Relaxed structures from a DFT study of the Rh2Si-terminated MnP-type RhSi(101) / 7.7 O atoms per nm² / Rh2Si-terminated MnP-type RhSi(101) junction

They can include metastable forms and reference structures, such as a clean host or a free molecule. Learned potentials proposed many of the starting structures, and made any amorphous part.

One of the parted halves (O5Rh35Si36), relaxed in r2SCAN with the first 36 atoms held:
76
Lattice="8.9985 0 0 -3.1828 8.7059 0 0 0 40" pbc="T T F"
Si 0.527 1.694 25.573
Si -0.534 4.596 25.573
Si -1.595 7.498 25.573
Si 6.071 0.431 26.049
Si 5.01 3.333 26.049
Si 3.949 6.235 26.049
Rh 2.749 2.506 26.295
Rh 7.263 2.511 26.278
Rh 1.688 5.408 26.295
Rh 6.202 5.413 26.278
Rh 0.627 8.31 26.295
Rh 5.141 8.315 26.278
Rh 0.612 1.725 27.99
Rh 5.126 1.73 27.973
Rh -0.449 4.627 27.99
Rh 4.065 4.632 27.973
Rh -1.51 7.529 27.99
Rh 3.004 7.534 27.973
Si 2.865 0.904 28.219
Si 1.804 3.806 28.219
Si 0.743 6.708 28.219
Si 7.348 2.543 28.695
Si 6.287 5.445 28.695
Si 5.227 8.347 28.695
Si 6.109 0.445 29.758
Si 5.048 3.347 29.758
Si 3.987 6.249 29.758
Si 1.593 2.084 30.234
Si 0.532 4.986 30.234
Si -0.528 7.888 30.234
Rh 3.847 1.263 30.463
Rh 8.332 1.257 30.48
Rh 2.786 4.164 30.463
Rh 7.271 4.159 30.48
Rh 1.725 7.066 30.463
Rh 6.21 7.061 30.48
O 6.199 7.339 17.938
Si 0.003 0.19 18.379
O 1.487 0.84 18.623
O -0.499 6.058 18.72
O 6.141 4.823 18.874
Si -2.099 6.256 18.93
Rh 7.078 1.03 19.15
Si 6.343 3.331 19.629
Rh 2.523 4.17 19.59
Rh 2.032 7.33 19.733
Rh 4.467 1.818 19.849
Si 2.002 1.885 19.822
Si 0.541 5.379 19.858
Rh -0.307 3.142 20.29
O -2.265 6.978 20.416
Si 4.05 7.969 20.489
Si 2.95 5.801 21.316
Si 4.99 0.215 21.415
Si 4.037 3.376 21.407
Si -1.499 7.493 21.831
Rh 2.709 0.883 21.979
Si 0.495 1.69 21.951
Si -0.508 4.62 22.064
Rh 5.091 6.632 22.118
Rh 0.663 6.652 22.072
Rh 7.272 0.889 22.193
Rh 1.746 3.754 22.224
Rh 6.271 3.765 22.175
Rh 0.638 0.058 23.767
Rh 5.041 0.087 23.797
Rh -0.437 2.937 23.848
Rh 4.043 2.98 23.807
Rh 2.973 5.892 23.807
Rh -1.553 5.962 23.772
Si 6.279 2.156 24.031
Si 5.224 5.054 24.02
Si 4.158 7.967 23.983
Si 2.834 0.895 24.478
Si 0.714 6.703 24.51
Si 1.781 3.795 24.552

One of the parted halves (O4Rh36Si36), relaxed in r2SCAN with the first 36 atoms held:
76
Lattice="8.9985 0 0 -3.1828 8.7059 0 0 0 40" pbc="T T F"
Rh 1.142 2.062 6.517
Rh 5.627 2.057 6.5
Rh 0.081 4.964 6.517
Rh 4.566 4.959 6.5
Rh -0.98 7.866 6.517
Rh 3.505 7.861 6.5
Si 7.887 2.883 6.746
Si 6.826 5.785 6.746
Si 5.765 8.687 6.746
Si 3.404 1.244 7.222
Si 2.343 4.146 7.222
Si 1.282 7.048 7.222
Si 5.704 0.441 8.284
Si 4.643 3.342 8.284
Si 3.582 6.244 8.284
Si 0.16 1.703 8.76
Si -0.901 4.605 8.76
Si -1.962 7.507 8.76
Rh 2.42 2.53 9.007
Rh 6.906 2.525 8.989
Rh 1.36 5.432 9.007
Rh 5.845 5.427 8.989
Rh 0.299 8.334 9.007
Rh 4.784 8.329 8.989
Rh 1.105 0.404 10.685
Rh 5.619 0.409 10.702
Rh 0.044 3.306 10.685
Rh 4.558 3.311 10.702
Rh -1.017 6.208 10.685
Rh 3.497 6.213 10.702
Si 3.365 1.23 10.931
Si 2.305 4.132 10.931
Si 1.244 7.034 10.931
Si 6.82 2.493 11.407
Si 5.759 5.395 11.407
Si 4.698 8.297 11.407
Si -2.03 7.485 12.399
Si 0.14 1.677 12.501
Si -0.91 4.609 12.465
Si 4.679 0.077 13.022
Si 3.635 2.954 13.024
Si 2.474 5.827 13.012
Rh 2.408 0.897 13.124
Rh 0.255 6.749 13.115
Rh 6.935 0.861 13.221
Rh 1.338 3.687 13.223
Rh 5.861 3.772 13.199
Rh 4.7 6.692 13.16
Rh -2.102 7.511 14.718
Rh -0.995 4.799 14.814
Rh 4.561 1.744 14.928
Rh 3.509 4.559 14.948
Rh 2.433 7.344 14.927
Rh 0.172 1.438 14.971
Si 7.024 2.512 14.992
Si 5.735 5.527 14.952
Si 4.636 8.18 15.133
Si 2.497 0.58 15.458
Si 0.068 6.914 15.466
Si 1.314 3.72 15.593
Rh 5.948 3.932 16.591
Rh 6.84 0.815 16.852
Rh 1.004 5.556 16.93
Rh 1.99 2.058 17.039
Rh -0.514 3.128 17.051
Rh 0.832 8.571 17.226
Si 3.846 4.653 17.334
Si 2.855 7.291 17.315
Si 4.611 2.147 17.44
Si -1.289 5.121 17.703
Si -0.055 1.034 17.797
O 3.702 6.092 18.141
O 3.474 3.253 18.238
Si -0.976 7.936 18.456
O -1.513 6.395 18.718
O 0.776 0.001 18.781

One of the parted halves (O2Rh34Si34), relaxed in r2SCAN with the first 36 atoms held:
70
Lattice="8.9985 0 0 -3.1828 8.7059 0 0 0 40" pbc="T T F"
Si 0.527 1.694 25.573
Si -0.534 4.596 25.573
Si -1.595 7.498 25.573
Si 6.071 0.431 26.049
Si 5.01 3.333 26.049
Si 3.949 6.235 26.049
Rh 2.749 2.506 26.295
Rh 7.263 2.511 26.278
Rh 1.688 5.408 26.295
Rh 6.202 5.413 26.278
Rh 0.627 8.31 26.295
Rh 5.141 8.315 26.278
Rh 0.612 1.725 27.99
Rh 5.126 1.73 27.973
Rh -0.449 4.627 27.99
Rh 4.065 4.632 27.973
Rh -1.51 7.529 27.99
Rh 3.004 7.534 27.973
Si 2.865 0.904 28.219
Si 1.804 3.806 28.219
Si 0.743 6.708 28.219
Si 7.348 2.543 28.695
Si 6.287 5.445 28.695
Si 5.227 8.347 28.695
Si 6.109 0.445 29.758
Si 5.048 3.347 29.758
Si 3.987 6.249 29.758
Si 1.593 2.084 30.234
Si 0.532 4.986 30.234
Si -0.528 7.888 30.234
Rh 3.847 1.263 30.463
Rh 8.332 1.257 30.48
Rh 2.786 4.164 30.463
Rh 7.271 4.159 30.48
Rh 1.725 7.066 30.463
Rh 6.21 7.061 30.48
O 7.364 2.729 18.957
Rh 4.352 1.438 19.714
Rh 3.322 4.436 19.79
Si 2.171 2.333 20.022
Rh 0.069 3.323 19.963
Si 1.195 5.419 20.046
Rh 2.723 7.401 19.982
O -2.4 7.642 20.049
Si 6.454 2.346 20.219
Si 4.971 7.782 20.347
Si 4.188 3.047 21.423
Si 4.904 0.097 21.458
Si 3.245 5.852 21.574
Si -1.665 7.575 21.62
Si 0.431 1.756 21.809
Rh 7.285 0.695 21.896
Si -0.521 4.603 21.877
Rh 2.697 0.916 22.034
Rh 0.549 6.752 21.975
Rh 1.777 3.827 22.099
Rh 6.309 3.718 22.203
Rh 5.232 6.705 22.462
Rh 5.077 0.095 23.795
Rh 0.605 0.164 23.775
Rh 4.036 2.93 23.804
Rh -0.411 2.969 23.785
Rh -1.465 5.841 23.794
Rh 2.936 5.863 23.866
Si 6.319 2.142 24.003
Si 5.246 4.97 24.067
Si 4.137 7.999 24.066
Si 2.808 0.883 24.492
Si 1.789 3.79 24.519
Si 0.692 6.696 24.483

One of the parted halves (O4Rh35Si36), relaxed in r2SCAN with the first 36 atoms held:
75
Lattice="8.9985 0 0 -3.1828 8.7059 0 0 0 40" pbc="T T F"
Si 0.527 1.694 25.573
Si -0.534 4.596 25.573
Si -1.595 7.498 25.573
Si 6.071 0.431 26.049
Si 5.01 3.333 26.049
Si 3.949 6.235 26.049
Rh 2.749 2.506 26.295
Rh 7.263 2.511 26.278
Rh 1.688 5.408 26.295
Rh 6.202 5.413 26.278
Rh 0.627 8.31 26.295
Rh 5.141 8.315 26.278
Rh 0.612 1.725 27.99
Rh 5.126 1.73 27.973
Rh -0.449 4.627 27.99
Rh 4.065 4.632 27.973
Rh -1.51 7.529 27.99
Rh 3.004 7.534 27.973
Si 2.865 0.904 28.219
Si 1.804 3.806 28.219
Si 0.743 6.708 28.219
Si 7.348 2.543 28.695
Si 6.287 5.445 28.695
Si 5.227 8.347 28.695
Si 6.109 0.445 29.758
Si 5.048 3.347 29.758
Si 3.987 6.249 29.758
Si 1.593 2.084 30.234
Si 0.532 4.986 30.234
Si -0.528 7.888 30.234
Rh 3.847 1.263 30.463
Rh 8.332 1.257 30.48
Rh 2.786 4.164 30.463
Rh 7.271 4.159 30.48
Rh 1.725 7.066 30.463
Rh 6.21 7.061 30.48
O 5.794 7.22 18.333
Si 8.697 0.12 18.486
O 1.187 0.794 18.594
O 5.848 4.633 18.89
O -1.041 6.139 19.19
Rh 6.789 0.928 19.319
Si 6.315 6.111 19.448
Rh 2.211 4.189 19.559
Si 1.768 1.869 19.739
Si 6.115 3.206 19.688
Rh 4.188 1.744 19.783
Rh 2.063 7.227 19.756
Si 0.277 5.458 19.905
Rh -0.448 3.119 20.282
Si 4.123 7.904 20.637
Si 4.96 0.214 21.346
Si 2.981 5.676 21.26
Si 3.977 3.285 21.397
Rh 5.405 6.425 21.735
Si -1.533 7.504 21.949
Rh 2.601 0.898 21.96
Si 0.428 1.74 21.962
Rh 6.258 3.681 22.127
Si -0.524 4.559 22.094
Rh 0.638 6.616 22.072
Rh 7.217 0.947 22.212
Rh 1.752 3.768 22.27
Rh 3.068 5.919 23.722
Rh 0.573 0.075 23.775
Rh 5 0.084 23.76
Rh 4.047 2.958 23.806
Rh -1.54 5.913 23.789
Rh -0.464 2.942 23.875
Si 5.246 5.047 23.97
Si 4.117 8.004 23.993
Si 6.259 2.147 24.062
Si 2.821 0.886 24.463
Si 0.734 6.704 24.502
Si 1.785 3.794 24.569

One of the parted halves (ORh35Si34), relaxed in r2SCAN with the first 36 atoms held:
70
Lattice="8.9985 0 0 -3.1828 8.7059 0 0 0 40" pbc="T T F"
Rh 1.142 2.062 6.517
Rh 5.627 2.057 6.5
Rh 0.081 4.964 6.517
Rh 4.566 4.959 6.5
Rh -0.98 7.866 6.517
Rh 3.505 7.861 6.5
Si 7.887 2.883 6.746
Si 6.826 5.785 6.746
Si 5.765 8.687 6.746
Si 3.404 1.244 7.222
Si 2.343 4.146 7.222
Si 1.282 7.048 7.222
Si 5.704 0.441 8.284
Si 4.643 3.342 8.284
Si 3.582 6.244 8.284
Si 0.16 1.703 8.76
Si -0.901 4.605 8.76
Si -1.962 7.507 8.76
Rh 2.42 2.53 9.007
Rh 6.906 2.525 8.989
Rh 1.36 5.432 9.007
Rh 5.845 5.427 8.989
Rh 0.299 8.334 9.007
Rh 4.784 8.329 8.989
Rh 1.105 0.404 10.685
Rh 5.619 0.409 10.702
Rh 0.044 3.306 10.685
Rh 4.558 3.311 10.702
Rh -1.017 6.208 10.685
Rh 3.497 6.213 10.702
Si 3.365 1.23 10.931
Si 2.305 4.132 10.931
Si 1.244 7.034 10.931
Si 6.82 2.493 11.407
Si 5.759 5.395 11.407
Si 4.698 8.297 11.407
Si 0.126 1.672 12.48
Si -0.924 4.6 12.49
Si -1.995 7.51 12.468
Si 2.508 5.861 12.937
Si 4.648 0.05 12.96
Si 3.621 2.979 12.997
Rh 2.396 0.907 13.169
Rh 6.932 0.856 13.185
Rh 1.307 3.746 13.154
Rh 5.877 3.834 13.209
Rh 0.236 6.685 13.166
Rh 4.795 6.681 13.151
Rh 4.656 1.614 14.753
Rh 3.484 4.677 14.754
Rh 2.431 7.409 14.811
Rh -2.16 7.471 14.81
Rh 0.169 1.577 14.885
Rh -0.959 4.71 14.96
Si 6.927 2.445 15.148
Si 5.738 5.427 15.119
Si 4.647 8.284 15.102
Si 1.444 3.574 15.519
Si 0.236 6.848 15.578
Si 2.479 1.031 15.654
O -0.604 8.146 16.298
Rh 1.578 5.478 16.842
Rh 7.419 0.847 17.047
Rh 3.362 2.88 16.996
Rh 6.221 3.958 16.966
Si 5.348 1.75 17.058
Si 4.099 5.148 17.112
Si 3.268 7.382 17.084
Rh 0.651 2.567 17.409
Si -0.522 4.468 17.419

One of the parted halves (O5Rh35Si36), relaxed in r2SCAN with the first 36 atoms held:
76
Lattice="8.9985 0 0 -3.1828 8.7059 0 0 0 40" pbc="T T F"
Si 0.527 1.694 25.573
Si -0.534 4.596 25.573
Si -1.595 7.498 25.573
Si 6.071 0.431 26.049
Si 5.01 3.333 26.049
Si 3.949 6.235 26.049
Rh 2.749 2.506 26.295
Rh 7.263 2.511 26.278
Rh 1.688 5.408 26.295
Rh 6.202 5.413 26.278
Rh 0.627 8.31 26.295
Rh 5.141 8.315 26.278
Rh 0.612 1.725 27.99
Rh 5.126 1.73 27.973
Rh -0.449 4.627 27.99
Rh 4.065 4.632 27.973
Rh -1.51 7.529 27.99
Rh 3.004 7.534 27.973
Si 2.865 0.904 28.219
Si 1.804 3.806 28.219
Si 0.743 6.708 28.219
Si 7.348 2.543 28.695
Si 6.287 5.445 28.695
Si 5.227 8.347 28.695
Si 6.109 0.445 29.758
Si 5.048 3.347 29.758
Si 3.987 6.249 29.758
Si 1.593 2.084 30.234
Si 0.532 4.986 30.234
Si -0.528 7.888 30.234
Rh 3.847 1.263 30.463
Rh 8.332 1.257 30.48
Rh 2.786 4.164 30.463
Rh 7.271 4.159 30.48
Rh 1.725 7.066 30.463
Rh 6.21 7.061 30.48
O -2.179 7.652 17.549
O 1.704 1.278 18.539
Si 0.525 0.141 18.642
O -0.589 5.589 18.62
Si -1.905 6.497 18.663
O 5.675 5.784 19.008
Rh 7.358 0.333 19.341
Rh 4.423 1.369 19.746
Rh 2.789 4.323 19.692
Rh 2.215 7.11 19.733
Si 0.593 5.335 19.823
Si 4.54 6.766 19.799
Si 2.051 2.118 19.945
O -1.73 7.665 19.876
Si 6.436 2.288 20.301
Rh -0.274 3.013 20.351
Si 5.129 0.004 21.416
Si 4.077 3.045 21.359
Si 2.992 5.808 21.499
Si -1.662 7.548 21.64
Rh 2.777 0.888 22.04
Si 0.562 1.621 21.994
Si -0.516 4.646 22.008
Rh 0.553 6.714 22.023
Rh 6.259 3.782 22.143
Rh 7.32 0.857 22.187
Rh 1.748 3.746 22.193
Rh 5.133 6.714 22.191
Rh 0.646 0.052 23.8
Rh 5.059 0.06 23.802
Rh -0.426 2.983 23.833
Rh 4.068 2.965 23.792
Rh -1.522 5.908 23.785
Rh 2.931 5.905 23.839
Si 6.313 2.144 23.981
Si 5.217 5.07 23.995
Si 4.162 7.981 24.025
Si 2.846 0.887 24.494
Si 1.791 3.793 24.541
Si 0.68 6.712 24.489

One of the parted halves (ORh36Si35), relaxed in r2SCAN with the first 36 atoms held:
72
Lattice="8.9985 0 0 -3.1828 8.7059 0 0 0 40" pbc="T T F"
Rh 1.142 2.062 6.517
Rh 5.627 2.057 6.5
Rh 0.081 4.964 6.517
Rh 4.566 4.959 6.5
Rh -0.98 7.866 6.517
Rh 3.505 7.861 6.5
Si 7.887 2.883 6.746
Si 6.826 5.785 6.746
Si 5.765 8.687 6.746
Si 3.404 1.244 7.222
Si 2.343 4.146 7.222
Si 1.282 7.048 7.222
Si 5.704 0.441 8.284
Si 4.643 3.342 8.284
Si 3.582 6.244 8.284
Si 0.16 1.703 8.76
Si -0.901 4.605 8.76
Si -1.962 7.507 8.76
Rh 2.42 2.53 9.007
Rh 6.906 2.525 8.989
Rh 1.36 5.432 9.007
Rh 5.845 5.427 8.989
Rh 0.299 8.334 9.007
Rh 4.784 8.329 8.989
Rh 1.105 0.404 10.685
Rh 5.619 0.409 10.702
Rh 0.044 3.306 10.685
Rh 4.558 3.311 10.702
Rh -1.017 6.208 10.685
Rh 3.497 6.213 10.702
Si 3.365 1.23 10.931
Si 2.305 4.132 10.931
Si 1.244 7.034 10.931
Si 6.82 2.493 11.407
Si 5.759 5.395 11.407
Si 4.698 8.297 11.407
Si 0.115 1.675 12.464
Si -0.906 4.614 12.489
Si -1.984 7.502 12.464
Si 4.637 0.065 12.954
Si 3.577 2.996 12.976
Si 2.506 5.867 13.001
Rh 6.913 0.794 13.163
Rh 2.369 0.883 13.157
Rh 1.324 3.749 13.178
Rh 5.814 3.879 13.184
Rh 0.282 6.718 13.196
Rh 4.782 6.651 13.192
Rh 4.644 1.666 14.694
Rh 0.03 1.611 14.849
Rh -2.032 7.478 14.836
Si 6.833 2.597 14.915
Rh -0.924 4.579 14.935
Rh 3.487 4.676 14.872
Rh 2.406 7.482 14.978
Si 5.814 5.379 15.126
Si 4.765 8.142 15.051
Si 2.239 0.878 15.591
Si 1.471 3.431 15.553
Si 0.115 7.042 15.641
Rh 6.812 0.823 16.476
Si 4.342 0.575 16.746
Rh 1.325 5.458 16.743
Rh 3.217 2.713 16.946
Rh 6.357 3.617 17.058
Si 4.33 4.784 17.146
Rh -0.01 2.618 17.401
Si 2.907 7.137 17.418
Si -0.717 4.758 17.537
O 4.227 6.25 17.927
Si 7.099 1.846 18.538
Rh 5.417 0.22 18.689

One of the parted halves (O5Rh34Si35), relaxed in r2SCAN with the first 36 atoms held:
74
Lattice="8.9985 0 0 -3.1828 8.7059 0 0 0 40" pbc="T T F"
Si 0.527 1.694 25.573
Si -0.534 4.596 25.573
Si -1.595 7.498 25.573
Si 6.071 0.431 26.049
Si 5.01 3.333 26.049
Si 3.949 6.235 26.049
Rh 2.749 2.506 26.295
Rh 7.263 2.511 26.278
Rh 1.688 5.408 26.295
Rh 6.202 5.413 26.278
Rh 0.627 8.31 26.295
Rh 5.141 8.315 26.278
Rh 0.612 1.725 27.99
Rh 5.126 1.73 27.973
Rh -0.449 4.627 27.99
Rh 4.065 4.632 27.973
Rh -1.51 7.529 27.99
Rh 3.004 7.534 27.973
Si 2.865 0.904 28.219
Si 1.804 3.806 28.219
Si 0.743 6.708 28.219
Si 7.348 2.543 28.695
Si 6.287 5.445 28.695
Si 5.227 8.347 28.695
Si 6.109 0.445 29.758
Si 5.048 3.347 29.758
Si 3.987 6.249 29.758
Si 1.593 2.084 30.234
Si 0.532 4.986 30.234
Si -0.528 7.888 30.234
Rh 3.847 1.263 30.463
Rh 8.332 1.257 30.48
Rh 2.786 4.164 30.463
Rh 7.271 4.159 30.48
Rh 1.725 7.066 30.463
Rh 6.21 7.061 30.48
O 5.508 7.184 18.31
O 7.327 0.669 18.697
Si 4.001 7.742 18.666
O 1.602 0.287 18.844
O -0.916 6.316 18.766
Si -2.056 7.447 19.056
Rh 2.243 3.994 19.585
Si 0.226 5.429 19.674
Rh 2.121 6.995 19.729
Si 1.892 1.638 19.807
Si 6.772 1.691 19.92
Rh 4.409 1.868 19.96
Rh -0.364 3.011 20.369
O -2.454 7.278 20.642
Si 5.114 0.053 21.292
Si 3.89 3.49 21.393
Si 3.012 5.812 21.387
Rh 2.806 0.874 22.044
Si 0.609 1.716 22.023
Rh 6.202 3.557 22.009
Si -0.629 4.628 21.962
Rh 0.61 6.625 22.019
Si -1.516 7.556 21.997
Rh 7.327 0.895 22.159
Rh 5.062 6.592 22.228
Rh 1.715 3.89 22.284
Rh 0.634 0.062 23.787
Rh 5.086 0.05 23.753
Rh -0.478 3.007 23.826
Rh 4.049 2.983 23.802
Rh -1.518 5.88 23.782
Rh 2.962 5.903 23.858
Si 6.282 2.145 23.975
Si 5.243 5.027 23.965
Si 4.18 7.944 23.991
Si 2.87 0.889 24.5
Si 0.729 6.704 24.484
Si 1.771 3.8 24.572

One of the parted halves (O2Rh35Si34), relaxed in r2SCAN with the first 36 atoms held:
71
Lattice="8.9985 0 0 -3.1828 8.7059 0 0 0 40" pbc="T T F"
Rh 1.142 2.062 6.517
Rh 5.627 2.057 6.5
Rh 0.081 4.964 6.517
Rh 4.566 4.959 6.5
Rh -0.98 7.866 6.517
Rh 3.505 7.861 6.5
Si 7.887 2.883 6.746
Si 6.826 5.785 6.746
Si 5.765 8.687 6.746
Si 3.404 1.244 7.222
Si 2.343 4.146 7.222
Si 1.282 7.048 7.222
Si 5.704 0.441 8.284
Si 4.643 3.342 8.284
Si 3.582 6.244 8.284
Si 0.16 1.703 8.76
Si -0.901 4.605 8.76
Si -1.962 7.507 8.76
Rh 2.42 2.53 9.007
Rh 6.906 2.525 8.989
Rh 1.36 5.432 9.007
Rh 5.845 5.427 8.989
Rh 0.299 8.334 9.007
Rh 4.784 8.329 8.989
Rh 1.105 0.404 10.685
Rh 5.619 0.409 10.702
Rh 0.044 3.306 10.685
Rh 4.558 3.311 10.702
Rh -1.017 6.208 10.685
Rh 3.497 6.213 10.702
Si 3.365 1.23 10.931
Si 2.305 4.132 10.931
Si 1.244 7.034 10.931
Si 6.82 2.493 11.407
Si 5.759 5.395 11.407
Si 4.698 8.297 11.407
Si 0.129 1.677 12.475
Si -0.924 4.6 12.484
Si -1.994 7.508 12.469
Si 4.639 0.052 12.964
Si 3.612 2.975 12.994
Si 2.514 5.872 12.961
Rh 2.388 0.902 13.172
Rh 6.921 0.853 13.18
Rh 1.323 3.752 13.156
Rh 5.86 3.819 13.196
Rh 0.241 6.693 13.18
Rh 4.789 6.686 13.155
Rh 4.635 1.615 14.766
Rh 3.495 4.686 14.791
Rh 2.447 7.434 14.84
Rh -2.162 7.456 14.812
Rh 0.162 1.596 14.878
Rh -0.942 4.669 14.941
Si 6.897 2.448 15.096
Si 5.772 5.385 15.08
Si 4.661 8.313 15.072
Si 1.421 3.621 15.516
Si 0.223 6.829 15.59
Si 2.46 1.023 15.66
O -0.617 8.135 16.3
Rh 1.603 5.523 16.865
Rh 7.417 0.93 17.005
Rh 3.34 2.866 17.04
Rh 6.258 3.91 16.953
Si 5.316 1.733 17.073
Si 4.136 5.051 17.126
Si 3.186 7.504 17.135
Rh 0.641 2.597 17.382
Si -0.506 4.519 17.437
O 4.378 6.544 17.837

One of the parted halves (O4Rh35Si36), relaxed in r2SCAN with the first 36 atoms held:
75
Lattice="8.9985 0 0 -3.1828 8.7059 0 0 0 40" pbc="T T F"
Si 0.527 1.694 25.573
Si -0.534 4.596 25.573
Si -1.595 7.498 25.573
Si 6.071 0.431 26.049
Si 5.01 3.333 26.049
Si 3.949 6.235 26.049
Rh 2.749 2.506 26.295
Rh 7.263 2.511 26.278
Rh 1.688 5.408 26.295
Rh 6.202 5.413 26.278
Rh 0.627 8.31 26.295
Rh 5.141 8.315 26.278
Rh 0.612 1.725 27.99
Rh 5.126 1.73 27.973
Rh -0.449 4.627 27.99
Rh 4.065 4.632 27.973
Rh -1.51 7.529 27.99
Rh 3.004 7.534 27.973
Si 2.865 0.904 28.219
Si 1.804 3.806 28.219
Si 0.743 6.708 28.219
Si 7.348 2.543 28.695
Si 6.287 5.445 28.695
Si 5.227 8.347 28.695
Si 6.109 0.445 29.758
Si 5.048 3.347 29.758
Si 3.987 6.249 29.758
Si 1.593 2.084 30.234
Si 0.532 4.986 30.234
Si -0.528 7.888 30.234
Rh 3.847 1.263 30.463
Rh 8.332 1.257 30.48
Rh 2.786 4.164 30.463
Rh 7.271 4.159 30.48
Rh 1.725 7.066 30.463
Rh 6.21 7.061 30.48
O -2.033 8.105 17.72
O -0.564 5.846 18.592
Si -1.858 6.781 18.671
O 5.71 6.04 18.873
Si 0.558 0.422 18.954
Rh 7.321 0.462 19.366
Rh 2.703 4.294 19.641
Rh 4.417 1.413 19.733
Rh 2.251 7.156 19.735
Si 0.58 5.426 19.788
Si 4.577 6.889 19.807
Si 2.08 2.069 19.954
O -1.762 7.801 20.017
Rh -0.211 3.007 20.221
Si 6.427 2.4 20.301
Si 5.114 0.034 21.413
Si 4.074 3.086 21.358
Si 3.01 5.784 21.449
Si -1.659 7.539 21.755
Si 0.54 1.664 22.029
Si -0.505 4.614 21.954
Rh 0.562 6.705 22.012
Rh 2.802 0.907 22.081
Rh 7.304 0.863 22.19
Rh 1.75 3.711 22.176
Rh 6.254 3.824 22.151
Rh 5.122 6.685 22.194
Rh 0.638 0.043 23.789
Rh 5.061 0.056 23.803
Rh -0.436 2.994 23.841
Rh 4.063 2.981 23.799
Rh -1.51 5.898 23.783
Rh 2.926 5.886 23.821
Si 6.305 2.15 23.984
Si 5.217 5.072 24.016
Si 4.161 7.975 24.012
Si 2.846 0.893 24.502
Si 1.786 3.794 24.537
Si 0.69 6.707 24.487
